Relaxed structures from a DFT study of Ti at the Σ9 (111)/(-1-15)[1-10] asymmetric tilt grain boundary in fcc Cu

They can include metastable forms and reference structures, such as a clean host or a free molecule. Learned potentials proposed many of the starting structures, and made any amorphous part.

A periodic cell (Cu215Ti), relaxed in r2SCAN with the first 36 atoms held:
216
Lattice="7.5851 0 0 0 13.1378 0 0 6.1468 25.0538" pbc="T T T"
Cu 1.896 10.55 0.314
Cu 4.425 10.55 0.314
Cu 6.953 10.55 0.314
Cu 0.632 3.901 0.611
Cu 3.16 3.901 0.611
Cu 5.689 3.901 0.611
Cu 0.632 8.397 0.719
Cu 3.16 8.397 0.719
Cu 5.689 8.397 0.719
Cu 0.632 12.744 0.746
Cu 3.16 12.744 0.746
Cu 5.689 12.744 0.746
Cu 1.896 1.789 0.836
Cu 4.425 1.789 0.836
Cu 6.953 1.789 0.836
Cu 1.896 6.117 0.781
Cu 4.425 6.117 0.781
Cu 6.953 6.117 0.781
Cu 0.632 15.671 23.063
Cu 3.16 15.671 23.063
Cu 5.689 15.671 23.063
Cu 1.896 9.427 23.231
Cu 4.425 9.427 23.231
Cu 6.953 9.427 23.231
Cu 0.632 18.055 23.549
Cu 3.16 18.055 23.549
Cu 5.689 18.055 23.549
Cu 0.632 11.553 23.761
Cu 3.16 11.553 23.761
Cu 5.689 11.553 23.761
Cu 0.632 7.413 23.896
Cu 3.16 7.413 23.896
Cu 5.689 7.413 23.896
Cu 1.896 13.727 23.872
Cu 4.425 13.727 23.872
Cu 6.953 13.727 23.872
Cu 0.636 9.909 2.618
Cu 3.164 9.911 2.62
Cu 5.693 9.91 2.62
Cu 1.899 12.04 2.748
Cu 4.428 12.039 2.748
Cu 6.956 12.041 2.749
Cu 0.635 1.089 2.837
Cu 3.163 1.088 2.838
Cu 5.692 1.088 2.839
Cu 1.901 3.3 2.786
Cu 4.43 3.3 2.787
Cu 6.957 3.3 2.787
Cu 0.636 5.453 2.805
Cu 3.163 5.452 2.8
Cu 5.694 5.452 2.8
Cu 1.9 7.679 2.757
Cu 4.428 7.676 2.757
Cu 6.957 7.678 2.757
Cu 1.905 9.169 4.745
Cu 4.434 9.17 4.742
Cu 6.963 9.169 4.745
Cu 0.641 6.96 4.808
Cu 3.168 6.958 4.807
Cu 5.699 6.958 4.806
Cu 0.641 11.329 4.787
Cu 3.168 11.334 4.791
Cu 5.698 11.333 4.791
Cu 0.642 2.574 4.864
Cu 3.171 2.574 4.866
Cu 5.698 2.575 4.868
Cu 1.905 4.754 4.872
Cu 4.434 4.758 4.862
Cu 6.962 4.754 4.872
Cu 1.905 13.519 4.852
Cu 4.434 13.517 4.854
Cu 6.962 13.518 4.853
Cu 0.643 8.439 6.83
Cu 3.17 8.44 6.826
Cu 5.7 8.441 6.826
Cu 1.908 1.854 6.932
Cu 4.436 1.855 6.939
Cu 6.965 1.854 6.933
Cu 0.642 4.024 6.946
Cu 3.177 4.029 6.941
Cu 5.694 4.028 6.943
Cu 1.905 6.242 6.874
Cu 4.435 6.247 6.866
Cu 6.964 6.243 6.874
Cu 1.907 10.611 6.855
Cu 4.435 10.614 6.853
Cu 6.964 10.611 6.855
Cu 0.644 12.805 6.871
Cu 3.17 12.811 6.877
Cu 5.701 12.811 6.877
Cu 0.645 5.524 8.917
Cu 3.185 5.532 8.908
Cu 5.693 5.534 8.908
Cu 1.912 7.734 8.905
Cu 4.44 7.74 8.899
Cu 6.968 7.735 8.906
Cu 0.647 9.876 8.938
Cu 3.176 9.877 8.935
Cu 5.704 9.877 8.935
Cu 1.913 12.093 8.883
Cu 4.442 12.101 8.884
Cu 6.971 12.092 8.882
Cu 0.65 14.287 8.995
Cu 3.174 14.288 8.993
Cu 5.707 14.288 8.991
Cu 1.92 3.291 9.059
Cu 4.438 3.283 9.071
Cu 6.955 3.291 9.062
Cu 1.942 4.844 10.922
Cu 4.441 4.794 10.947
Cu 6.939 4.843 10.925
Cu 0.65 7.069 10.934
Cu 3.186 7.077 10.93
Cu 5.699 7.078 10.931
Cu 0.654 11.381 10.878
Cu 3.187 11.374 10.876
Cu 5.703 11.374 10.875
Cu 1.929 13.546 10.992
Cu 6.959 13.544 10.991
Cu 4.444 13.559 10.99
Cu 1.918 9.275 11.146
Cu 4.447 9.276 11.148
Cu 6.975 9.277 11.146
Ti 0.648 15.822 11.437
Cu 3.195 15.78 11.441
Cu 5.687 15.778 11.447
Cu 0.644 5.491 12.86
Cu 3.175 5.526 12.875
Cu 5.699 5.527 12.876
Cu 1.919 11.843 12.883
Cu 6.968 11.842 12.883
Cu 4.444 11.851 12.881
Cu 1.906 7.704 13.015
Cu 4.436 7.71 13.018
Cu 6.968 7.704 13.015
Cu 1.937 14.345 13.257
Cu 6.954 14.34 13.257
Cu 4.445 14.357 13.252
Cu 0.649 9.834 13.57
Cu 3.178 9.837 13.575
Cu 5.705 9.836 13.575
Cu 1.923 3.598 13.781
Cu 4.438 3.606 13.769
Cu 6.956 3.596 13.78
Cu 0.651 12.723 14.738
Cu 3.186 12.713 14.751
Cu 5.698 12.714 14.751
Cu 1.901 6.074 14.858
Cu 4.433 6.075 14.861
Cu 6.967 6.074 14.859
Cu 1.916 8.472 15.325
Cu 4.444 8.476 15.329
Cu 6.972 8.473 15.325
Cu 0.648 15.116 15.289
Cu 3.184 15.113 15.308
Cu 5.699 15.113 15.307
Cu 1.908 10.866 15.762
Cu 4.438 10.86 15.782
Cu 6.967 10.867 15.761
Cu 0.64 4.319 15.979
Cu 3.172 4.32 15.981
Cu 5.694 4.319 15.98
Cu 1.909 13.415 16.733
Cu 4.439 13.416 16.743
Cu 6.968 13.415 16.732
Cu 0.644 6.856 16.829
Cu 3.173 6.853 16.827
Cu 5.7 6.854 16.827
Cu 0.644 9.258 17.354
Cu 3.169 9.254 17.358
Cu 5.704 9.255 17.358
Cu 1.905 15.812 17.38
Cu 4.434 15.817 17.39
Cu 6.963 15.812 17.38
Cu 0.64 11.631 17.9
Cu 3.166 11.632 17.901
Cu 5.698 11.632 17.901
Cu 1.904 5.102 18.03
Cu 4.432 5.107 18.038
Cu 6.958 5.103 18.03
Cu 0.641 14.144 18.779
Cu 3.169 14.146 18.781
Cu 5.699 14.147 18.781
Cu 1.905 7.602 18.876
Cu 4.434 7.605 18.875
Cu 6.963 7.602 18.877
Cu 1.901 9.976 19.424
Cu 4.43 9.977 19.424
Cu 6.959 9.976 19.424
Cu 0.638 16.571 19.426
Cu 3.165 16.572 19.427
Cu 5.696 16.573 19.427
Cu 1.9 12.374 19.944
Cu 4.429 12.375 19.945
Cu 6.957 12.374 19.943
Cu 0.636 5.83 20.066
Cu 3.163 5.836 20.067
Cu 5.694 5.836 20.067
Cu 1.903 14.939 20.842
Cu 4.431 14.94 20.843
Cu 6.96 14.94 20.842
Cu 0.637 8.371 21.015
Cu 3.166 8.371 21.017
Cu 5.694 8.371 21.018
Cu 0.63 10.759 21.456
Cu 3.159 10.757 21.455
Cu 5.688 10.757 21.455
Cu 1.898 17.273 21.511
Cu 4.426 17.275 21.509
Cu 6.954 17.274 21.511
Cu 0.637 13.157 21.898
Cu 3.165 13.157 21.898
Cu 5.695 13.156 21.898
Cu 1.896 6.526 22.051
Cu 4.425 6.526 22.052
Cu 6.955 6.527 22.051

A periodic cell (Cu215Ti), relaxed in r2SCAN with the first 36 atoms held:
216
Lattice="7.5851 0 0 0 13.1378 0 0 6.1468 25.0538" pbc="T T T"
Cu 1.896 10.55 0.314
Cu 4.425 10.55 0.314
Cu 6.953 10.55 0.314
Cu 0.632 3.901 0.611
Cu 3.16 3.901 0.611
Cu 5.689 3.901 0.611
Cu 0.632 8.397 0.719
Cu 3.16 8.397 0.719
Cu 5.689 8.397 0.719
Cu 0.632 12.744 0.746
Cu 3.16 12.744 0.746
Cu 5.689 12.744 0.746
Cu 1.896 1.789 0.836
Cu 4.425 1.789 0.836
Cu 6.953 1.789 0.836
Cu 1.896 6.117 0.781
Cu 4.425 6.117 0.781
Cu 6.953 6.117 0.781
Cu 0.632 15.671 23.063
Cu 3.16 15.671 23.063
Cu 5.689 15.671 23.063
Cu 1.896 9.427 23.231
Cu 4.425 9.427 23.231
Cu 6.953 9.427 23.231
Cu 0.632 18.055 23.549
Cu 3.16 18.055 23.549
Cu 5.689 18.055 23.549
Cu 0.632 11.553 23.761
Cu 3.16 11.553 23.761
Cu 5.689 11.553 23.761
Cu 0.632 7.413 23.896
Cu 3.16 7.413 23.896
Cu 5.689 7.413 23.896
Cu 1.896 13.727 23.872
Cu 4.425 13.727 23.872
Cu 6.953 13.727 23.872
Cu 0.636 9.901 2.618
Cu 3.165 9.901 2.618
Cu 5.693 9.901 2.623
Cu 1.899 12.032 2.74
Cu 4.427 12.032 2.738
Cu 6.956 12.033 2.739
Cu 0.635 1.086 2.832
Cu 3.164 1.086 2.831
Cu 5.692 1.086 2.832
Cu 1.902 3.296 2.788
Cu 4.43 3.298 2.787
Cu 6.959 3.298 2.787
Cu 0.637 5.445 2.807
Cu 3.163 5.446 2.807
Cu 5.693 5.446 2.808
Cu 1.9 7.666 2.762
Cu 4.428 7.667 2.76
Cu 6.958 7.667 2.76
Cu 1.906 9.154 4.741
Cu 4.434 9.153 4.743
Cu 6.963 9.154 4.743
Cu 0.641 6.94 4.82
Cu 3.17 6.941 4.82
Cu 5.698 6.943 4.817
Cu 0.64 11.319 4.775
Cu 3.169 11.319 4.775
Cu 5.697 11.323 4.778
Cu 1.905 13.511 4.835
Cu 4.433 13.51 4.836
Cu 6.961 13.511 4.837
Cu 0.641 2.569 4.864
Cu 3.171 2.569 4.863
Cu 5.698 2.571 4.862
Cu 1.905 4.742 4.884
Cu 4.432 4.745 4.883
Cu 6.962 4.745 4.883
Cu 0.643 8.419 6.827
Cu 3.172 8.419 6.827
Cu 5.7 8.421 6.829
Cu 1.907 10.594 6.835
Cu 4.435 10.596 6.837
Cu 6.963 10.596 6.837
Cu 0.643 12.794 6.844
Cu 3.173 12.793 6.844
Cu 1.908 1.844 6.919
Cu 4.438 1.846 6.917
Cu 6.962 1.846 6.918
Cu 1.906 6.219 6.894
Cu 4.438 6.222 6.898
Cu 6.959 6.222 6.898
Cu 5.7 12.8 6.852
Cu 0.641 4.012 6.97
Cu 3.172 4.011 6.969
Cu 5.7 4.015 6.966
Cu 1.913 12.084 8.845
Cu 1.913 7.717 8.9
Cu 4.444 7.718 8.906
Cu 6.967 7.718 8.907
Cu 0.648 9.863 8.915
Cu 3.175 9.863 8.915
Cu 5.704 9.864 8.92
Cu 4.443 12.084 8.85
Cu 6.967 12.085 8.85
Cu 3.181 14.269 8.95
Cu 0.645 5.503 8.957
Cu 3.177 5.502 8.956
Cu 5.704 5.495 8.971
Cu 0.645 14.269 8.95
Cu 5.705 14.278 8.964
Cu 1.912 3.269 9.082
Cu 4.441 3.266 9.082
Cu 6.966 3.266 9.082
Cu 0.647 11.387 10.833
Cu 3.185 11.386 10.833
Cu 5.709 11.379 10.846
Cu 0.654 7.077 10.931
Cu 3.178 7.079 10.929
Cu 5.709 7.06 10.943
Cu 1.917 13.537 10.936
Cu 6.975 4.749 11.008
Cu 1.914 4.765 11.003
Cu 4.439 4.751 11.006
Cu 4.449 13.553 10.956
Cu 6.966 13.552 10.955
Cu 1.917 9.291 11.124
Cu 4.444 9.28 11.113
Cu 6.976 9.281 11.114
Cu 0.652 15.718 11.359
Cu 3.174 15.719 11.357
Cu 5.705 15.734 11.387
Cu 1.914 11.804 12.828
Cu 4.439 11.879 12.833
Cu 6.973 11.878 12.833
Cu 0.621 5.645 12.883
Cu 3.195 5.647 12.879
Cu 5.701 5.612 12.893
Cu 1.908 7.793 13.027
Cu 4.449 7.801 13.027
Cu 6.951 7.801 13.029
Cu 1.909 14.264 13.197
Cu 4.432 14.395 13.215
Cu 6.978 14.393 13.214
Ti 1.912 3.588 13.595
Cu 0.639 9.893 13.647
Cu 3.186 9.892 13.647
Cu 5.705 9.92 13.645
Cu 4.46 3.655 13.724
Cu 6.944 3.652 13.725
Cu 0.648 12.701 14.708
Cu 3.177 12.702 14.708
Cu 5.705 12.736 14.701
Cu 1.908 6.116 14.875
Cu 4.434 6.116 14.881
Cu 6.965 6.117 14.882
Cu 0.638 15.101 15.265
Cu 3.18 15.104 15.266
Cu 5.701 15.134 15.269
Cu 1.914 8.506 15.36
Cu 4.444 8.504 15.358
Cu 6.969 8.505 15.359
Cu 1.91 10.894 15.811
Cu 4.442 10.9 15.809
Cu 6.962 10.901 15.809
Cu 0.638 4.318 15.946
Cu 3.176 4.319 15.947
Cu 5.699 4.333 15.965
Cu 1.91 13.413 16.707
Cu 4.445 13.409 16.714
Cu 6.957 13.409 16.714
Cu 0.646 6.872 16.85
Cu 5.701 6.872 16.847
Cu 3.172 6.872 16.851
Cu 1.906 15.816 17.349
Cu 0.644 9.269 17.384
Cu 3.174 9.269 17.384
Cu 5.701 9.273 17.386
Cu 4.435 15.815 17.361
Cu 6.963 15.815 17.36
Cu 5.696 11.644 17.933
Cu 0.639 11.652 17.919
Cu 3.168 11.651 17.919
Cu 1.904 5.101 18.013
Cu 4.435 5.106 18.026
Cu 6.959 5.105 18.025
Cu 0.643 14.149 18.756
Cu 3.169 14.15 18.757
Cu 5.698 14.151 18.761
Cu 1.907 7.614 18.9
Cu 4.437 7.611 18.897
Cu 6.962 7.611 18.897
Cu 1.901 9.992 19.438
Cu 4.428 9.987 19.443
Cu 6.96 9.987 19.442
Cu 0.64 16.57 19.408
Cu 3.165 16.57 19.408
Cu 5.695 16.573 19.412
Cu 1.901 12.392 19.954
Cu 4.428 12.393 19.954
Cu 6.959 12.393 19.954
Cu 0.637 5.828 20.058
Cu 3.164 5.827 20.058
Cu 5.693 5.832 20.069
Cu 1.903 14.941 20.828
Cu 4.431 14.942 20.829
Cu 6.96 14.942 20.828
Cu 0.639 8.379 21.031
Cu 3.165 8.379 21.031
Cu 5.695 8.38 21.032
Cu 0.632 10.769 21.462
Cu 3.158 10.77 21.461
Cu 5.688 10.77 21.462
Cu 1.897 17.27 21.505
Cu 4.426 17.271 21.505
Cu 6.955 17.271 21.504
Cu 0.637 13.169 21.903
Cu 3.165 13.169 21.903
Cu 5.694 13.169 21.903
Cu 1.897 6.521 22.046
Cu 4.423 6.526 22.047
Cu 6.956 6.525 22.047

A periodic cell (Cu215Ti), relaxed in r2SCAN with the first 36 atoms held:
216
Lattice="7.5851 0 0 0 13.1378 0 0 6.1468 25.0538" pbc="T T T"
Cu 1.896 10.55 0.314
Cu 4.425 10.55 0.314
Cu 6.953 10.55 0.314
Cu 0.632 3.901 0.611
Cu 3.16 3.901 0.611
Cu 5.689 3.901 0.611
Cu 0.632 8.397 0.719
Cu 3.16 8.397 0.719
Cu 5.689 8.397 0.719
Cu 0.632 12.744 0.746
Cu 3.16 12.744 0.746
Cu 5.689 12.744 0.746
Cu 1.896 1.789 0.836
Cu 4.425 1.789 0.836
Cu 6.953 1.789 0.836
Cu 1.896 6.117 0.781
Cu 4.425 6.117 0.781
Cu 6.953 6.117 0.781
Cu 0.632 15.671 23.063
Cu 3.16 15.671 23.063
Cu 5.689 15.671 23.063
Cu 1.896 9.427 23.231
Cu 4.425 9.427 23.231
Cu 6.953 9.427 23.231
Cu 0.632 18.055 23.549
Cu 3.16 18.055 23.549
Cu 5.689 18.055 23.549
Cu 0.632 11.553 23.761
Cu 3.16 11.553 23.761
Cu 5.689 11.553 23.761
Cu 0.632 7.413 23.896
Cu 3.16 7.413 23.896
Cu 5.689 7.413 23.896
Cu 1.896 13.727 23.872
Cu 4.425 13.727 23.872
Cu 6.953 13.727 23.872
Cu 0.636 9.898 2.623
Cu 3.164 9.899 2.62
Cu 5.693 9.899 2.62
Cu 1.899 12.029 2.74
Cu 4.428 12.03 2.741
Cu 6.957 12.029 2.74
Cu 0.636 1.081 2.836
Cu 3.163 1.081 2.833
Cu 5.693 1.081 2.833
Cu 1.902 3.293 2.786
Cu 4.43 3.294 2.788
Cu 6.958 3.293 2.787
Cu 0.636 5.442 2.806
Cu 3.164 5.442 2.804
Cu 5.693 5.443 2.805
Cu 1.9 7.666 2.759
Cu 4.429 7.665 2.759
Cu 6.957 7.665 2.76
Cu 1.905 9.15 4.744
Cu 4.434 9.151 4.74
Cu 6.961 9.15 4.745
Cu 0.641 6.938 4.815
Cu 3.169 6.936 4.814
Cu 5.698 6.937 4.814
Cu 0.641 11.315 4.783
Cu 3.167 11.317 4.779
Cu 5.698 11.317 4.779
Cu 1.906 13.503 4.843
Cu 4.433 13.504 4.84
Cu 6.961 13.502 4.842
Cu 0.642 2.563 4.863
Cu 3.171 2.562 4.864
Cu 5.698 2.562 4.863
Cu 1.905 4.735 4.879
Cu 4.433 4.739 4.88
Cu 6.962 4.735 4.879
Cu 0.643 8.415 6.828
Cu 3.172 8.414 6.823
Cu 5.698 8.414 6.824
Cu 1.907 10.59 6.845
Cu 4.435 10.592 6.834
Cu 6.963 10.591 6.845
Cu 1.909 1.837 6.919
Cu 4.436 1.836 6.922
Cu 6.963 1.837 6.918
Cu 1.906 6.213 6.885
Cu 4.434 6.218 6.89
Cu 6.963 6.213 6.885
Cu 0.643 12.785 6.857
Cu 3.173 12.786 6.859
Cu 5.698 12.786 6.859
Cu 0.642 4.002 6.967
Cu 3.171 4.002 6.963
Cu 5.699 4.001 6.963
Cu 0.647 5.494 8.944
Cu 3.175 5.488 8.939
Cu 5.704 5.487 8.939
Cu 1.915 7.707 8.897
Cu 4.44 7.712 8.905
Cu 6.966 7.708 8.898
Cu 0.647 9.863 8.926
Cu 3.177 9.858 8.912
Cu 5.701 9.858 8.912
Cu 1.909 12.076 8.872
Cu 4.441 12.07 8.87
Cu 6.972 12.077 8.872
Cu 0.648 14.261 8.946
Cu 3.18 14.258 8.957
Cu 5.701 14.259 8.957
Cu 1.913 3.25 9.089
Cu 4.439 3.247 9.091
Cu 6.968 3.25 9.091
Cu 0.653 7.042 10.934
Cu 3.185 7.027 10.93
Cu 5.704 7.027 10.928
Cu 0.652 11.367 10.893
Cu 3.183 11.362 10.856
Cu 5.709 11.36 10.858
Cu 1.911 13.59 10.947
Cu 6.975 13.589 10.947
Cu 1.913 4.77 10.975
Cu 4.441 4.759 10.974
Cu 6.97 4.771 10.976
Cu 4.443 13.557 10.965
Cu 1.925 9.241 11.099
Cu 4.446 9.244 11.103
Cu 6.966 9.24 11.098
Cu 0.649 15.774 11.422
Cu 3.179 15.761 11.428
Cu 5.705 15.762 11.428
Cu 1.972 11.98 12.826
Cu 6.912 11.98 12.829
Cu 0.644 5.549 12.887
Cu 3.179 5.532 12.888
Cu 5.692 5.532 12.886
Cu 4.443 11.88 12.859
Cu 1.926 7.719 13.01
Cu 4.438 7.727 13.01
Cu 6.952 7.717 13.008
Cu 1.918 14.413 13.228
Cu 4.449 14.362 13.228
Cu 6.979 14.414 13.228
Ti 0.648 9.955 13.494
Cu 3.191 9.88 13.558
Cu 5.692 9.876 13.558
Cu 4.436 3.602 13.749
Cu 1.904 3.633 13.766
Cu 6.967 3.635 13.766
Cu 0.651 12.727 14.709
Cu 3.182 12.742 14.736
Cu 5.704 12.741 14.738
Cu 1.907 6.099 14.87
Cu 4.434 6.098 14.871
Cu 6.959 6.097 14.869
Cu 1.924 8.5 15.324
Cu 4.439 8.502 15.328
Cu 6.956 8.495 15.323
Cu 0.648 15.128 15.289
Cu 3.176 15.126 15.286
Cu 5.706 15.126 15.286
Cu 1.92 10.895 15.793
Cu 4.44 10.892 15.785
Cu 6.961 10.893 15.793
Cu 0.64 4.331 15.971
Cu 3.168 4.326 15.964
Cu 5.697 4.327 15.965
Cu 1.907 13.424 16.725
Cu 4.44 13.424 16.729
Cu 6.973 13.423 16.725
Cu 0.643 6.875 16.831
Cu 3.177 6.866 16.841
Cu 5.692 6.866 16.841
Cu 0.644 9.274 17.35
Cu 3.176 9.27 17.366
Cu 5.698 9.27 17.366
Cu 1.907 15.82 17.375
Cu 4.435 15.823 17.374
Cu 6.963 15.819 17.374
Cu 0.641 11.651 17.914
Cu 3.174 11.651 17.918
Cu 5.694 11.65 17.917
Cu 1.902 5.111 18.022
Cu 4.431 5.101 18.031
Cu 6.959 5.112 18.022
Cu 0.643 14.155 18.776
Cu 3.172 14.153 18.772
Cu 5.699 14.153 18.772
Cu 1.904 7.615 18.879
Cu 4.434 7.615 18.887
Cu 6.963 7.614 18.878
Cu 1.9 9.986 19.424
Cu 4.43 9.991 19.432
Cu 6.96 9.986 19.424
Cu 0.638 16.581 19.418
Cu 3.164 16.576 19.422
Cu 5.697 16.577 19.421
Cu 1.903 12.386 19.948
Cu 6.958 12.386 19.948
Cu 4.431 12.391 19.958
Cu 0.635 5.838 20.062
Cu 3.162 5.839 20.062
Cu 5.693 5.838 20.062
Cu 1.903 14.944 20.837
Cu 4.432 14.947 20.837
Cu 6.962 14.945 20.838
Cu 0.637 8.376 21.02
Cu 3.164 8.379 21.022
Cu 5.694 8.379 21.021
Cu 0.63 10.763 21.456
Cu 3.157 10.766 21.458
Cu 5.689 10.766 21.457
Cu 1.897 17.277 21.507
Cu 4.426 17.278 21.509
Cu 6.955 17.277 21.508
Cu 0.638 13.162 21.9
Cu 3.164 13.168 21.902
Cu 5.697 13.168 21.902
Cu 1.897 6.529 22.049
Cu 4.425 6.528 22.049
Cu 6.953 6.529 22.049

A periodic cell (Cu215Ti), relaxed in r2SCAN with the first 36 atoms held:
216
Lattice="7.5851 0 0 0 13.1378 0 0 6.1468 25.0538" pbc="T T T"
Cu 1.896 10.55 0.314
Cu 4.425 10.55 0.314
Cu 6.953 10.55 0.314
Cu 0.632 3.901 0.611
Cu 3.16 3.901 0.611
Cu 5.689 3.901 0.611
Cu 0.632 8.397 0.719
Cu 3.16 8.397 0.719
Cu 5.689 8.397 0.719
Cu 0.632 12.744 0.746
Cu 3.16 12.744 0.746
Cu 5.689 12.744 0.746
Cu 1.896 1.789 0.836
Cu 4.425 1.789 0.836
Cu 6.953 1.789 0.836
Cu 1.896 6.117 0.781
Cu 4.425 6.117 0.781
Cu 6.953 6.117 0.781
Cu 0.632 15.671 23.063
Cu 3.16 15.671 23.063
Cu 5.689 15.671 23.063
Cu 1.896 9.427 23.231
Cu 4.425 9.427 23.231
Cu 6.953 9.427 23.231
Cu 0.632 18.055 23.549
Cu 3.16 18.055 23.549
Cu 5.689 18.055 23.549
Cu 0.632 11.553 23.761
Cu 3.16 11.553 23.761
Cu 5.689 11.553 23.761
Cu 0.632 7.413 23.896
Cu 3.16 7.413 23.896
Cu 5.689 7.413 23.896
Cu 1.896 13.727 23.872
Cu 4.425 13.727 23.872
Cu 6.953 13.727 23.872
Cu 0.633 9.904 2.619
Cu 3.163 9.904 2.618
Cu 5.692 9.905 2.618
Cu 1.899 12.039 2.737
Cu 4.425 12.037 2.732
Cu 6.957 12.038 2.733
Cu 0.635 1.096 2.827
Cu 3.164 1.096 2.827
Cu 5.691 1.094 2.825
Cu 1.901 3.305 2.785
Cu 4.429 3.307 2.788
Cu 6.958 3.306 2.788
Cu 0.635 5.454 2.814
Cu 3.164 5.454 2.813
Cu 5.692 5.453 2.813
Cu 1.899 7.671 2.763
Cu 4.427 7.671 2.764
Cu 6.956 7.671 2.765
Cu 1.904 9.161 4.743
Cu 4.433 9.16 4.745
Cu 6.96 9.161 4.746
Cu 0.64 6.951 4.828
Cu 3.168 6.952 4.826
Cu 5.697 6.951 4.829
Cu 0.64 11.33 4.769
Cu 3.167 11.33 4.77
Cu 5.696 11.333 4.758
Cu 1.903 13.528 4.822
Cu 4.431 13.525 4.822
Cu 6.961 13.525 4.822
Cu 0.641 2.584 4.863
Cu 3.168 2.584 4.864
Cu 5.697 2.584 4.86
Cu 1.904 4.752 4.887
Cu 4.433 4.756 4.893
Cu 6.96 4.756 4.894
Cu 0.641 8.432 6.838
Cu 3.17 8.432 6.836
Cu 5.698 8.432 6.845
Cu 1.904 10.607 6.828
Cu 4.437 10.613 6.817
Cu 6.957 10.613 6.819
Cu 0.644 12.816 6.824
Cu 3.167 12.815 6.824
Cu 5.698 12.816 6.817
Cu 1.906 1.863 6.917
Cu 4.434 1.865 6.912
Cu 6.964 1.865 6.912
Cu 1.905 6.234 6.902
Cu 4.432 6.24 6.912
Cu 6.962 6.24 6.913
Cu 0.642 4.026 6.981
Cu 3.169 4.026 6.981
Cu 5.698 4.027 6.98
Cu 1.909 12.115 8.821
Cu 4.445 12.123 8.81
Cu 6.96 12.124 8.81
Cu 1.911 7.738 8.932
Cu 4.433 7.744 8.938
Cu 6.97 7.744 8.937
Cu 0.635 9.893 8.914
Cu 3.178 9.894 8.912
Cu 5.699 9.897 8.905
Cu 0.645 14.289 8.944
Cu 3.175 14.289 8.944
Cu 5.702 14.292 8.935
Cu 0.646 5.512 8.963
Cu 3.173 5.514 8.964
Cu 5.702 5.524 8.966
Cu 1.909 3.272 9.109
Cu 4.439 3.275 9.108
Cu 6.965 3.275 9.108
Cu 0.623 11.485 10.788
Cu 3.204 11.486 10.787
Cu 5.708 11.456 10.8
Cu 4.451 13.638 10.947
Cu 6.958 13.639 10.948
Cu 1.912 4.787 10.998
Cu 4.445 4.785 10.999
Cu 6.962 4.784 10.999
Cu 0.643 7.052 10.972
Cu 3.183 7.056 10.973
Cu 5.705 7.075 10.964
Cu 1.911 13.626 10.95
Cu 4.464 9.329 11.127
Cu 6.946 9.326 11.127
Ti 1.912 9.355 11.256
Cu 0.647 15.793 11.472
Cu 3.175 15.79 11.471
Cu 5.703 15.796 11.486
Cu 1.913 11.832 12.796
Cu 4.439 11.837 12.811
Cu 6.974 11.838 12.812
Cu 0.643 5.546 12.921
Cu 3.172 5.547 12.921
Cu 5.7 5.576 12.913
Cu 4.425 7.782 13.028
Cu 6.976 7.778 13.03
Cu 1.907 7.703 13.116
Cu 1.917 14.335 13.235
Cu 4.441 14.335 13.233
Cu 6.976 14.336 13.234
Cu 1.908 3.593 13.742
Cu 4.439 3.598 13.731
Cu 6.961 3.599 13.731
Cu 0.655 9.892 13.7
Cu 3.177 9.892 13.7
Cu 5.709 9.893 13.668
Cu 0.653 12.679 14.698
Cu 3.174 12.678 14.697
Cu 5.706 12.683 14.692
Cu 1.906 6.062 14.929
Cu 4.435 6.105 14.89
Cu 6.961 6.103 14.892
Cu 0.646 15.088 15.271
Cu 3.177 15.088 15.271
Cu 5.704 15.1 15.271
Cu 1.919 8.479 15.395
Cu 4.456 8.486 15.373
Cu 6.969 8.486 15.373
Cu 1.911 10.882 15.838
Cu 4.443 10.883 15.831
Cu 6.964 10.882 15.832
Cu 0.628 4.288 15.949
Cu 3.18 4.288 15.947
Cu 5.696 4.306 15.95
Cu 1.91 13.395 16.705
Cu 4.441 13.393 16.7
Cu 6.964 13.393 16.7
Cu 0.64 6.859 16.865
Cu 3.178 6.859 16.866
Cu 5.701 6.857 16.866
Cu 0.643 9.261 17.396
Cu 3.179 9.261 17.397
Cu 5.703 9.261 17.402
Cu 1.906 15.798 17.355
Cu 4.436 15.794 17.36
Cu 6.96 15.794 17.36
Cu 0.639 11.644 17.933
Cu 3.17 11.644 17.933
Cu 5.698 11.644 17.939
Cu 1.903 5.082 18.009
Cu 4.43 5.083 18.017
Cu 6.96 5.083 18.017
Cu 0.642 14.136 18.755
Cu 3.17 14.136 18.755
Cu 5.698 14.135 18.758
Cu 1.906 7.604 18.907
Cu 4.435 7.604 18.91
Cu 6.963 7.604 18.91
Cu 1.903 9.981 19.448
Cu 6.961 9.982 19.45
Cu 0.639 16.558 19.41
Cu 3.165 16.558 19.41
Cu 5.695 16.559 19.411
Cu 4.43 9.982 19.45
Cu 1.901 12.386 19.96
Cu 4.428 12.387 19.962
Cu 6.96 12.388 19.962
Cu 0.637 5.816 20.057
Cu 3.163 5.816 20.058
Cu 5.692 5.816 20.059
Cu 1.903 14.934 20.827
Cu 4.432 14.933 20.828
Cu 6.96 14.933 20.828
Cu 0.638 8.374 21.04
Cu 3.166 8.374 21.04
Cu 5.694 8.375 21.041
Cu 0.633 10.766 21.466
Cu 3.16 10.766 21.466
Cu 5.689 10.767 21.463
Cu 1.897 17.265 21.504
Cu 4.425 17.263 21.505
Cu 6.955 17.263 21.504
Cu 0.638 13.166 21.906
Cu 3.166 13.166 21.906
Cu 5.694 13.165 21.907
Cu 1.897 6.517 22.047
Cu 4.425 6.516 22.046
Cu 6.955 6.516 22.045
